Relaxed structures from a DFT study of interstitial Fe at the 90° Shockley partial in Si (Fd-3m)

They can include metastable forms and reference structures, such as a clean host or a free molecule. Learned potentials proposed many of the starting structures, and made any amorphous part.

The defect in the dipole's cell (FeSi576, net moment 2 μB), relaxed in r2SCAN:
577
Lattice="18.8602 -18.9094 0.0129 21.0645 18.9094 -0.0214 0 0 15.3992" pbc="T T T"
Si 21.821 -15.346 0.011
Si 21.735 -12.989 0.012
Si 23.921 -12.156 0.016
Si 10.542 -9.886 0.008
Si 17.249 -9.861 0.01
Si 23.905 -9.812 0.018
Si 19.479 -9.066 0.014
Si 19.52 -6.704 0.021
Si 26.148 -6.684 0.022
Si 8.263 -5.884 0.006
Si 15.072 -5.908 0.009
Si 21.749 -5.907 0.024
Si 28.363 -5.92 0.045
Si 15.175 -3.539 0.012
Si 21.857 -3.55 0.032
Si 3.684 -2.755 0.008
Si 17.451 -2.765 0.019
Si 24.087 -2.748 0.04
Si 17.744 -0.415 0.027
Si 1.082 0.396 0.002
Si 19.983 0.392 0.019
Si 33.915 2.635 0.013
Si 20.252 2.742 0.024
Si 26.924 2.747 0.048
Si 7.336 2.792 0
Si 13.741 2.89 0.025
Si 22.496 3.546 0.031
Si 15.952 3.595 0.019
Si 16.015 5.93 0.018
Si 22.61 5.905 0.018
Si 29.314 5.858 0.043
Si 31.579 6.612 -0.005
Si 11.643 6.738 -0.009
Si 18.226 6.698 0.013
Si 24.85 6.69 0.024
Si 18.253 9.042 0.007
Si 11.644 9.061 0
Si 24.888 9.054 0.008
Si 13.856 9.804 0.033
Si 20.458 9.844 0
Si 27.124 9.836 0.014
Si 20.428 12.2 -0.013
Si 27.105 12.21 -0.004
Si 22.635 12.995 -0.013
Si 28.448 -3.572 0.079
Si 30.655 -2.803 0.143
Si 3.348 -0.397 0.066
Si 24.306 -0.394 0.053
Si 7.631 0.428 0.066
Si 26.534 0.408 0.071
Si 29.225 3.479 0.092
Si 13.84 12.132 0.065
Si 13.352 0.607 0.273
Si 31.185 -0.519 0.558
Si 11.136 0.613 1.261
Si 33.321 -0.647 1.709
Si 11.727 -3.43 1.807
Si 37.619 0.375 1.801
Si 10.574 2.865 1.764
Si 16.281 -16.169 1.899
Si 18.491 -15.36 1.918
Si 18.405 -13.002 1.926
Si 25.021 -12.956 1.925
Si 13.879 -12.274 1.927
Si 20.616 -12.206 1.932
Si 13.888 -9.878 1.924
Si 20.594 -9.848 1.936
Si 27.189 -9.815 1.918
Si 16.128 -9.075 1.938
Si 29.408 -9.097 1.938
Si 9.43 -9.049 1.938
Si 22.804 -9.044 1.943
Si 16.169 -6.697 1.945
Si 22.84 -6.693 1.948
Si 9.44 -6.642 1.925
Si 18.417 -5.916 1.948
Si 25.057 -5.906 1.945
Si 11.692 -5.831 1.868
Si 4.839 -3.531 1.937
Si 33.764 -2.925 1.923
Si 14.066 -2.708 1.916
Si 16.965 2.745 1.95
Si 4.071 2.762 1.924
Si 32.685 3.372 1.931
Si 6.223 3.61 1.903
Si 12.708 3.725 1.93
Si 32.7 5.787 1.918
Si 19.296 5.89 1.94
Si 12.732 6.033 1.94
Si 14.95 6.724 1.944
Si 21.517 6.695 1.943
Si 8.339 6.771 1.869
Si 28.257 9.046 1.945
Si 21.556 9.055 1.929
Si 17.159 9.83 1.93
Si 23.779 9.851 1.931
Si 17.129 12.17 1.92
Si 23.759 12.214 1.917
Si 19.312 12.989 1.906
Si 25.982 13.013 1.921
Si 19.213 15.343 1.884
Si 21.396 16.145 1.889
Si 21.027 18.497 1.86
Si 29.41 -6.778 1.952
Si 31.601 -6.011 2.015
Si 18.524 -3.552 1.958
Si 25.153 -3.554 1.958
Si 20.774 -2.757 1.958
Si 27.368 -2.776 1.985
Si 7.064 -2.705 1.95
Si 14.535 -0.378 2.02
Si 20.998 -0.402 1.972
Si 27.582 -0.415 1.97
Si 4.481 0.417 1.983
Si 16.756 0.391 1.98
Si 23.237 0.409 1.969
Si 30.339 2.638 2.024
Si 23.577 2.754 1.966
Si 19.19 3.536 1.953
Si 25.853 3.534 1.987
Si 25.96 5.9 1.957
Si 28.223 6.656 1.981
Si 14.959 9.049 1.952
Si 31.585 -3.685 2.074
Si 6.794 -0.338 2.1
Si 29.812 0.316 2.274
Si 11.239 -0.345 3.468
Si 34.291 0.333 3.647
Si 36.583 -0.424 3.737
Si 9.464 3.686 3.699
Si 19.628 -16.151 3.842
Si 15.057 -13.02 3.844
Si 12.776 -9.039 3.842
Si 12.797 -6.638 3.824
Si 8.318 -3.389 3.848
Si 3.658 -2.76 3.846
Si 10.667 -2.653 3.755
Si 3.316 -0.403 3.836
Si 1.071 0.399 3.788
Si 33.974 2.693 3.81
Si 13.681 2.778 3.838
Si 36.196 3.523 3.809
Si 9.447 6.011 3.771
Si 18.243 9.023 3.85
Si 20.446 9.836 3.85
Si 20.419 12.194 3.832
Si 27.149 12.262 3.844
Si 22.623 12.99 3.834
Si 22.524 15.347 3.817
Si 18.118 16.138 3.813
Si 21.818 -15.345 3.856
Si 21.726 -12.994 3.857
Si 17.281 -12.22 3.853
Si 23.92 -12.194 3.859
Si 10.545 -9.873 3.861
Si 17.263 -9.855 3.857
Si 23.89 -9.85 3.864
Si 19.489 -9.064 3.862
Si 26.09 -9.066 3.851
Si 19.529 -6.704 3.868
Si 26.101 -6.738 3.869
Si 28.315 -6.033 3.871
Si 15.06 -5.877 3.869
Si 21.754 -5.905 3.873
Si 8.328 -5.805 3.859
Si 28.341 -3.725 3.889
Si 21.863 -3.55 3.878
Si 34.837 -3.638 3.864
Si 15.135 -3.5 3.88
Si 17.43 -2.751 3.886
Si 24.09 -2.755 3.882
Si 24.299 -0.4 3.883
Si 13.436 0.42 3.913
Si 19.977 0.392 3.931
Si 26.519 0.376 3.872
Si 20.257 2.743 3.884
Si 26.969 2.709 3.911
Si 7.29 2.895 3.855
Si 15.899 3.54 3.87
Si 22.5 3.548 3.89
Si 29.344 5.826 3.917
Si 15.992 5.89 3.867
Si 22.617 5.91 3.871
Si 31.598 6.633 3.852
Si 18.207 6.674 3.861
Si 24.859 6.703 3.875
Si 11.64 6.771 3.861
Si 11.64 9.091 3.87
Si 24.905 9.075 3.857
Si 13.86 9.809 3.877
Si 27.145 9.873 3.86
Si 13.85 12.131 3.9
Si 16.033 12.934 3.854
Si 30.481 -2.872 4.014
Si 17.714 -0.401 3.955
Si 29.305 3.427 3.978
Si 7.708 0.606 4.114
Si 29.915 -0.619 4.492
Si 9.908 0.608 5.123
Si 27.737 -0.599 5.599
Si 37.727 0.395 5.647
Si 10.44 2.853 5.632
Si 11.717 -3.439 5.742
Si 33.45 -0.438 5.651
Si 8.352 6.751 5.722
Si 19.235 15.337 5.736
Si 21.417 16.147 5.745
Si 21.122 18.51 5.709
Si 16.298 -16.16 5.758
Si 18.504 -15.358 5.773
Si 18.411 -12.999 5.781
Si 25.018 -12.941 5.799
Si 13.939 -12.21 5.773
Si 20.62 -12.207 5.786
Si 20.591 -9.851 5.791
Si 13.918 -9.834 5.766
Si 27.195 -9.824 5.772
Si 16.155 -9.051 5.782
Si 22.8 -9.056 5.79
Si 29.402 -9.062 5.805
Si 9.43 -9.047 5.788
Si 16.19 -6.684 5.784
Si 22.83 -6.709 5.799
Si 29.406 -6.739 5.817
Si 9.438 -6.646 5.783
Si 31.616 -6.012 5.834
Si 18.437 -5.908 5.794
Si 25.041 -5.935 5.797
Si 11.687 -5.836 5.764
Si 25.113 -3.598 5.811
Si 4.822 -3.542 5.765
Si 18.549 -3.55 5.799
Si 27.324 -2.884 5.802
Si 20.802 -2.752 5.809
Si 33.723 -2.805 5.754
Si 7.034 -2.707 5.761
Si 14.025 -2.702 5.828
Si 21.088 -0.404 5.834
Si 4.312 0.409 5.79
Si 23.336 0.401 5.842
Si 16.946 2.74 5.802
Si 4.069 2.774 5.77
Si 23.6 2.753 5.812
Si 19.177 3.53 5.8
Si 25.871 3.531 5.818
Si 32.856 3.506 5.772
Si 6.227 3.632 5.797
Si 12.653 3.583 5.764
Si 12.698 5.929 5.774
Si 19.291 5.887 5.788
Si 25.968 5.898 5.8
Si 32.783 5.88 5.766
Si 14.914 6.682 5.788
Si 21.513 6.692 5.79
Si 28.224 6.67 5.813
Si 14.942 9.019 5.795
Si 21.554 9.051 5.775
Si 28.256 9.056 5.787
Si 17.152 9.796 5.774
Si 23.775 9.846 5.777
Si 17.139 12.135 5.757
Si 23.753 12.209 5.76
Si 19.317 12.98 5.756
Si 25.973 13.006 5.761
Si 31.598 -3.69 5.878
Si 6.524 -0.372 5.865
Si 16.588 0.398 5.876
Si 30.632 2.683 5.871
Si 14.265 -0.34 5.963
Si 31.273 0.377 6.087
Si 9.81 -0.374 7.308
Si 34.567 0.372 7.512
Si 34.843 -3.657 7.639
Si 10.413 -2.682 7.596
Si 36.765 -0.418 7.598
Si 9.457 3.677 7.591
Si 9.436 6.002 7.65
Si 19.637 -16.148 7.702
Si 21.825 -15.344 7.711
Si 15.072 -13 7.702
Si 21.737 -12.987 7.713
Si 17.293 -12.203 7.71
Si 23.922 -12.155 7.717
Si 10.552 -9.865 7.713
Si 17.268 -9.838 7.713
Si 23.905 -9.812 7.719
Si 12.789 -9.055 7.695
Si 19.495 -9.05 7.718
Si 26.113 -9.028 7.7
Si 12.822 -6.67 7.676
Si 19.535 -6.689 7.725
Si 26.144 -6.686 7.722
Si 8.263 -5.882 7.706
Si 15.08 -5.9 7.711
Si 21.767 -5.896 7.729
Si 28.358 -5.92 7.744
Si 8.189 -3.508 7.693
Si 15.18 -3.534 7.715
Si 21.883 -3.536 7.738
Si 3.69 -2.751 7.705
Si 17.458 -2.761 7.724
Si 24.124 -2.742 7.741
Si 17.757 -0.413 7.739
Si 24.52 -0.404 7.711
Si 26.87 0.335 7.66
Si 1.109 0.402 7.692
Si 20.004 0.39 7.738
Si 20.257 2.741 7.725
Si 27.036 2.702 7.701
Si 34.021 2.697 7.69
Si 7.331 2.793 7.699
Si 13.736 2.889 7.726
Si 29.343 3.438 7.741
Si 22.501 3.543 7.728
Si 36.227 3.544 7.68
Si 15.945 3.597 7.72
Si 29.363 5.836 7.718
Si 16.011 5.931 7.717
Si 22.611 5.903 7.716
Si 31.612 6.644 7.693
Si 11.64 6.746 7.694
Si 18.224 6.695 7.71
Si 24.851 6.689 7.717
Si 18.256 9.036 7.699
Si 11.641 9.072 7.706
Si 24.889 9.055 7.704
Si 13.858 9.804 7.719
Si 20.458 9.845 7.698
Si 27.122 9.845 7.705
Si 13.849 12.131 7.736
Si 20.434 12.199 7.681
Si 27.103 12.217 7.691
Si 16.041 12.918 7.667
Si 22.638 12.998 7.685
Si 22.55 15.355 7.672
Si 18.13 16.126 7.654
Si 28.418 -3.574 7.758
Si 30.641 -2.863 7.843
Si 3.365 -0.392 7.758
Si 7.621 0.429 7.761
Si 13.342 0.606 7.974
Si 31.224 -0.611 8.236
Si 11.127 0.614 8.96
Si 33.423 -0.641 9.245
Si 11.725 -3.428 9.508
Si 37.761 0.402 9.538
Si 10.569 2.865 9.464
Si 16.318 -16.155 9.62
Si 18.518 -15.346 9.632
Si 18.42 -12.989 9.635
Si 25.023 -12.952 9.628
Si 13.899 -12.257 9.628
Si 20.629 -12.194 9.638
Si 13.898 -9.865 9.627
Si 20.606 -9.837 9.64
Si 27.191 -9.807 9.622
Si 16.138 -9.065 9.64
Si 29.405 -9.075 9.646
Si 9.432 -9.045 9.64
Si 22.816 -9.03 9.646
Si 16.178 -6.688 9.647
Si 9.439 -6.639 9.628
Si 11.692 -5.828 9.569
Si 4.839 -3.529 9.638
Si 33.798 -2.929 9.58
Si 14.063 -2.707 9.617
Si 23.383 0.391 9.634
Si 16.963 2.748 9.649
Si 23.615 2.746 9.639
Si 4.072 2.765 9.627
Si 32.748 3.39 9.615
Si 19.188 3.539 9.649
Si 25.894 3.507 9.627
Si 6.223 3.613 9.605
Si 12.704 3.726 9.63
Si 32.727 5.801 9.613
Si 19.295 5.893 9.638
Si 25.976 5.882 9.629
Si 12.73 6.033 9.639
Si 14.947 6.727 9.642
Si 21.516 6.697 9.638
Si 28.23 6.661 9.637
Si 8.34 6.777 9.572
Si 14.958 9.053 9.645
Si 21.556 9.056 9.627
Si 28.258 9.051 9.625
Si 17.163 9.819 9.619
Si 23.779 9.851 9.626
Si 17.142 12.154 9.597
Si 23.759 12.215 9.616
Si 19.324 12.977 9.604
Si 25.982 13.015 9.619
Si 19.236 15.326 9.579
Si 21.415 16.142 9.591
Si 21.117 18.502 9.582
Si 22.86 -6.678 9.653
Si 29.411 -6.748 9.664
Si 31.625 -6.049 9.696
Si 18.428 -5.908 9.65
Si 25.08 -5.886 9.652
Si 18.54 -3.544 9.66
Si 25.192 -3.531 9.668
Si 20.798 -2.75 9.661
Si 27.419 -2.75 9.696
Si 7.063 -2.704 9.651
Si 14.529 -0.378 9.718
Si 21.092 -0.401 9.658
Si 27.793 -0.409 9.723
Si 4.48 0.418 9.689
Si 16.748 0.394 9.677
Si 30.417 2.668 9.715
Si 31.638 -3.738 9.75
Si 6.793 -0.337 9.801
Si 30.063 0.336 9.989
Si 11.234 -0.345 11.167
Si 34.367 0.295 11.227
Si 36.645 -0.432 11.398
Si 9.463 3.685 11.4
Si 15.047 -13.035 11.55
Si 12.774 -9.043 11.544
Si 12.796 -6.64 11.526
Si 34.875 -3.685 11.511
Si 10.664 -2.652 11.455
Si 1.1 0.405 11.525
Si 33.963 2.637 11.511
Si 13.68 2.778 11.535
Si 36.184 3.506 11.52
Si 9.447 6.01 11.471
Si 31.593 6.619 11.543
Si 18.242 9.025 11.55
Si 24.907 9.067 11.546
Si 27.146 9.868 11.55
Si 20.421 12.188 11.536
Si 27.148 12.258 11.54
Si 16.052 12.898 11.529
Si 22.625 12.986 11.537
Si 22.526 15.342 11.523
Si 18.142 16.127 11.499
Si 19.642 -16.145 11.556
Si 21.829 -15.336 11.564
Si 21.737 -12.982 11.562
Si 17.275 -12.225 11.558
Si 23.931 -12.177 11.563
Si 10.548 -9.881 11.562
Si 17.261 -9.859 11.56
Si 23.909 -9.827 11.567
Si 19.49 -9.062 11.565
Si 26.111 -9.031 11.556
Si 19.537 -6.7 11.569
Si 26.142 -6.69 11.578
Si 15.059 -5.879 11.569
Si 21.766 -5.896 11.575
Si 28.356 -5.939 11.593
Si 8.326 -5.805 11.56
Si 28.429 -3.598 11.618
Si 15.135 -3.501 11.578
Si 21.887 -3.54 11.582
Si 8.315 -3.389 11.55
Si 3.66 -2.763 11.553
Si 17.43 -2.75 11.581
Si 24.125 -2.738 11.59
Si 3.334 -0.403 11.558
Si 17.726 -0.4 11.636
Si 24.407 -0.389 11.598
Si 13.43 0.42 11.61
Si 19.997 0.392 11.593
Si 26.668 0.402 11.61
Si 20.267 2.743 11.571
Si 26.965 2.749 11.59
Si 7.29 2.895 11.557
Si 15.898 3.545 11.568
Si 22.514 3.543 11.563
Si 29.261 3.5 11.601
Si 15.991 5.896 11.566
Si 22.622 5.906 11.558
Si 29.327 5.872 11.583
Si 18.207 6.677 11.561
Si 24.865 6.693 11.553
Si 11.64 6.772 11.56
Si 11.641 9.092 11.568
Si 13.863 9.801 11.579
Si 20.447 9.833 11.551
Si 13.859 12.121 11.602
Si 30.635 -2.878 11.7
Si 7.705 0.605 11.818
Si 31.032 -0.575 11.986
Si 9.907 0.607 12.825
Si 33.299 -0.688 13.017
Si 10.442 2.851 13.331
Si 11.716 -3.44 13.44
Si 33.772 -2.939 13.421
Si 37.688 0.383 13.353
Si 8.353 6.751 13.421
Si 19.226 15.333 13.44
Si 21.41 16.143 13.448
Si 21.098 18.505 13.423
Si 16.285 -16.172 13.459
Si 18.495 -15.362 13.479
Si 18.407 -13.002 13.483
Si 25.02 -12.941 13.5
Si 13.876 -12.283 13.471
Si 20.619 -12.204 13.488
Si 13.884 -9.884 13.465
Si 20.597 -9.845 13.491
Si 27.196 -9.825 13.472
Si 9.427 -9.053 13.485
Si 16.128 -9.082 13.481
Si 29.4 -9.066 13.503
Si 22.809 -9.04 13.49
Si 9.437 -6.65 13.482
Si 16.175 -6.706 13.482
Si 22.849 -6.688 13.5
Si 29.407 -6.744 13.52
Si 18.424 -5.921 13.49
Si 25.066 -5.894 13.503
Si 11.685 -5.838 13.463
Si 18.539 -3.559 13.493
Si 4.823 -3.548 13.47
Si 25.167 -3.544 13.522
Si 20.792 -2.756 13.5
Si 27.396 -2.787 13.55
Si 7.032 -2.708 13.465
Si 14.024 -2.702 13.525
Si 21.067 -0.405 13.506
Si 4.319 0.409 13.509
Si 23.303 0.409 13.502
Si 16.951 2.741 13.495
Si 4.075 2.774 13.476
Si 23.584 2.76 13.502
Si 32.703 3.313 13.463
Si 19.185 3.532 13.492
Si 25.848 3.549 13.507
Si 6.231 3.633 13.5
Si 12.655 3.58 13.462
Si 32.699 5.761 13.466
Si 12.701 5.926 13.47
Si 19.293 5.89 13.486
Si 25.955 5.911 13.493
Si 14.916 6.684 13.492
Si 21.518 6.687 13.484
Si 28.211 6.678 13.506
Si 14.942 9.022 13.503
Si 21.555 9.047 13.475
Si 28.25 9.059 13.484
Si 17.151 9.798 13.477
Si 23.779 9.838 13.473
Si 17.135 12.137 13.463
Si 23.754 12.202 13.461
Si 19.315 12.977 13.459
Si 25.974 12.998 13.463
Si 31.619 -6.048 13.55
Si 31.62 -3.739 13.61
Si 6.528 -0.374 13.576
Si 27.616 -0.44 13.607
Si 16.591 0.399 13.56
Si 30.312 2.669 13.557
Si 14.267 -0.34 13.655
Si 29.841 0.323 13.764
Fe 32.022 0.81 14.119
Si 9.817 -0.374 15.01
Si 36.57 -0.426 15.228
Si 34.257 0.279 15.208
Si 10.415 -2.683 15.296
Si 9.461 3.676 15.291
Si 9.438 5.999 15.348
Si 18.105 16.137 15.349
Si 19.632 -16.152 15.401
Si 15.031 -13.041 15.396
Si 17.262 -12.23 15.405
Si 12.777 -9.071 15.392
Si 26.113 -9.027 15.397
Si 12.816 -6.681 15.372
Si 34.833 -3.666 15.38
Si 8.191 -3.51 15.393
Si 36.156 3.495 15.361
Si 16.033 12.912 15.382
Si 22.542 15.352 15.375
